Relaxed surfaces of VFe2Al3 (P-3m1)

Miller indices refer to the conventional cell with roughly a = 4.1 Å, c = 5.1 Å. A slab's termination, or an adsorbate's site, needn't be the most stable one. Unless it was free, the lattice is the bulk crystal's, which may come from another functional.

A (0001) slab (24 Al, 16 Fe and 8 V atoms), relaxed in r2SCAN:
48
Lattice="7.2727 0 0 0 8.3494 0 0 0 24.9386" pbc="T T F"
Al 7.229 0.084 7.454
Al 3.591 6.177 7.454
Al 2.495 0.107 8.308
Al 5.953 2.201 8.313
Al 2.315 4.06 8.313
Al 6.13 6.156 8.309
Fe 1.258 6.305 8.872
Fe 4.894 8.306 8.873
Fe 1.088 2.009 8.971
Fe 4.724 4.251 8.969
V 3.632 2.105 9.77
V 7.268 4.157 9.77
V 3.689 6.282 9.98
V 0.053 8.329 9.981
Fe 2.462 0.013 10.823
Fe 6.066 2.093 10.814
Fe 2.43 4.168 10.814
Fe 6.099 6.249 10.823
Al 1.211 2.075 11.42
Al 4.848 4.187 11.418
Al 1.246 6.272 11.391
Al 4.882 8.34 11.392
Al 3.646 2.085 12.393
Al 0.009 4.178 12.393
Al 7.269 0.002 12.546
Al 3.633 6.259 12.546
Al 2.431 0.012 13.519
Al 6.033 2.097 13.547
Al 2.396 4.165 13.547
Al 6.067 6.25 13.52
Fe 1.18 2.075 14.116
Fe 4.816 4.188 14.116
Fe 1.212 6.268 14.125
Fe 4.849 8.344 14.125
V 3.589 2.107 14.958
V 7.226 4.154 14.958
V 3.647 6.28 15.169
V 0.01 8.331 15.169
Fe 2.554 0.079 15.968
Fe 6.191 6.185 15.97
Fe 6.021 2.131 16.066
Fe 2.384 4.132 16.067
Al 1.147 1.981 16.63
Al 4.784 4.281 16.63
Al 1.327 6.377 16.626
Al 4.962 8.236 16.626
Al 3.686 2.004 17.484
Al 0.051 4.259 17.484

A (0001) slab (12 Al, 8 Fe and 4 V atoms), relaxed in r2SCAN with the first 10 atoms held:
24
Lattice="4.1747 0 0 0 7.2727 0 0 0 23.8541" pbc="T T F"
V 0 0.002 9.875
V 2.087 3.638 9.875
Fe 0 2.458 10.824
Fe 2.087 6.094 10.824
Al 2.087 1.233 11.385
Al 0 4.869 11.385
Al 0 0.003 12.469
Al 2.087 3.639 12.469
Al 0 2.409 13.554
Al 2.087 6.045 13.554
Al 2.087 3.635 7.322
Al 0 7.271 7.322
Al 0 2.414 8.367
Al 2.087 6.05 8.367
Fe 2.087 1.195 8.836
Fe 0 4.831 8.836
Fe 2.087 1.185 14.069
Fe 0 4.822 14.069
V 2.087 3.629 15.152
V 0 7.266 15.152
Fe 0 2.406 15.977
Fe 2.087 6.042 15.977
Al 2.087 1.195 16.535
Al 0 4.831 16.535

A (11-20) slab (18 Al, 12 Fe and 6 V atoms), relaxed in r2SCAN:
36
Lattice="5.1893 0 0 -0.0026 7.2727 0 0 0 24.9968" pbc="T T F"
Al 2.59 3.64 7.044
Al 3.712 1.247 7.131
Al 1.468 6.033 7.131
Fe 1.021 1.265 7.313
Fe 4.159 6.014 7.314
V 5.185 3.639 7.482
Al 2.592 0.002 9.26
V 5.187 0.002 9.314
Fe 4.337 2.437 9.353
Al 1.652 2.486 9.379
Fe 0.845 4.84 9.352
Al 3.53 4.791 9.38
Al 3.702 1.215 11.395
Al 1.484 6.059 11.394
Fe 0.982 1.217 11.453
V 5.187 3.637 11.454
Fe 4.203 6.057 11.454
Al 2.593 3.637 11.562
Al 2.595 -0.001 13.435
Fe 4.206 2.419 13.544
Fe 0.982 4.852 13.543
V -0.002 7.272 13.543
Al 1.486 2.421 13.602
Al 3.702 4.85 13.602
Fe 0.851 1.199 15.643
Al 3.536 1.15 15.617
Al 1.655 6.118 15.617
Fe 4.341 6.069 15.645
V 0.001 3.634 15.683
Al 2.596 3.634 15.736
V 0.001 7.27 17.515
Fe 4.167 2.371 17.684
Fe 1.026 4.895 17.683
Al 1.476 2.39 17.865
Al 3.717 4.876 17.866
Al 2.595 7.269 17.953

A (11-21) slab (36 Al, 24 Fe and 12 V atoms, net moment 1 μB), relaxed in r2SCAN:
72
Lattice="7.2727 0 0 0.0037 11.1868 0 0 0 26.1793" pbc="T T F"
Al 4.001 9.507 7.344
Al 1.411 8.431 7.729
Al 4.953 2.789 7.775
Al 6.681 10.248 7.932
Fe 6.162 7.779 8.069
Fe 2.499 2.198 8.167
V 0.067 1.559 8.395
V 3.808 7.148 8.463
Fe 4.643 0.512 8.579
Al 6.002 5.368 8.704
Al 2.112 10.972 8.738
Fe 1.195 6.212 8.803
Al 3.393 4.629 8.922
Al 1.023 3.772 9.482
Al 4.984 9.339 9.742
Fe 2.541 8.748 9.936
Fe 6.007 3.093 9.971
V 0.078 7.94 10.198
V 3.6 2.301 10.251
Fe 1.178 1.5 10.524
Fe 4.926 7.015 10.538
Al 6.057 0.666 10.62
Al 2.508 6.448 10.855
Al 7.229 5.507 11.114
Al 3.537 11.067 11.067
Al 1.107 10.148 11.367
Al 4.741 4.548 11.471
Fe 2.336 3.957 11.715
Fe 6.087 9.53 11.877
V 7.25 3.113 12.145
V 3.649 8.694 12.153
Fe 4.896 2.221 12.496
Fe 1.277 7.888 12.535
Al 2.437 1.669 12.718
Al 6.144 7.266 12.742
Al 7.215 0.686 12.988
Al 3.695 6.324 13.191
Al 4.769 10.932 13.437
Al 1.199 5.342 13.461
Fe 2.363 10.309 13.644
Fe 6.013 4.79 13.684
V 3.66 3.898 14.035
V 7.264 9.503 14.026
Fe 4.826 8.667 14.303
Fe 1.3 3.054 14.464
Al 6.168 2.463 14.708
Al 2.533 8.05 14.813
Al 3.68 1.504 15.065
Al 0.103 7.13 15.112
Al 1.129 0.562 15.324
Al 4.852 6.344 15.559
Fe 5.987 11.182 15.642
Fe 2.458 5.511 15.655
V 0.037 4.709 15.928
V 3.563 10.257 15.981
Fe 4.902 3.918 16.208
Fe 1.099 9.45 16.243
Al 5.929 8.858 16.438
Al 2.613 3.238 16.698
Al 0.243 2.382 17.257
Fe 2.442 0.798 17.376
Al 1.528 7.225 17.441
Al 4.907 1.643 17.475
Fe 6.266 6.499 17.601
V 7.105 11.05 17.717
V 3.569 5.451 17.784
Fe 1.137 4.813 18.012
Fe 4.751 10.419 18.111
Al 4.232 7.949 18.247
Al 5.957 4.222 18.405
Al 2.229 9.767 18.45
Al 6.911 8.691 18.835

A (11-22) slab (24 Al, 16 Fe and 8 V atoms, net moment 3.7 μB), relaxed in r2SCAN:
48
Lattice="6.6601 0 0 -0.002 7.2727 0 0 0 27.8379" pbc="T T F"
Al 1.643 1.375 7.441
Fe 1.946 6.198 7.956
Al 6.029 0.205 8.279
V 2.523 3.796 8.303
Al 5.052 2.858 8.533
Fe 3.569 0.915 8.825
Al 0.085 4.846 8.92
Al 4.162 5.728 9.205
Fe 0.695 2.475 9.407
V 1.419 0.032 9.976
Fe 2.078 4.861 10.429
Al 5.586 1.31 10.634
Al 2.88 2.462 10.664
Fe 6.092 6.136 10.95
Al 3.508 7.227 11.432
V 0.079 3.666 11.478
Al 4.291 4.767 11.954
Fe 0.944 1.273 12.089
Al 1.345 6.087 12.536
Fe 4.712 2.442 12.604
Al 2.19 3.574 12.995
V 5.485 7.267 13.128
Fe 6.117 4.898 13.712
Al 2.959 1.135 13.781
Al 0.011 2.496 14.057
Fe 3.511 6.006 14.126
V 4.143 3.638 14.71
Al 0.78 0.057 14.843
Fe 4.918 1.189 15.234
Al 1.623 4.818 15.302
Fe 2.026 2.359 15.748
Al 5.338 6.137 15.883
Al 6.12 3.677 16.406
V 2.889 7.238 16.36
Fe 3.537 4.769 16.888
Al 0.09 1.169 17.174
Al 4.044 2.322 17.204
Fe 0.89 6.043 17.409
V 1.551 3.6 17.862
Fe 2.275 1.157 18.431
Al 5.466 5.176 18.633
Al 2.883 6.059 18.918
Fe 6.061 2.717 19.013
Al 4.578 0.774 19.305
V 0.445 7.108 19.535
Al 3.601 3.427 19.559
Fe 1.023 4.707 19.882
Al 1.327 2.256 20.397
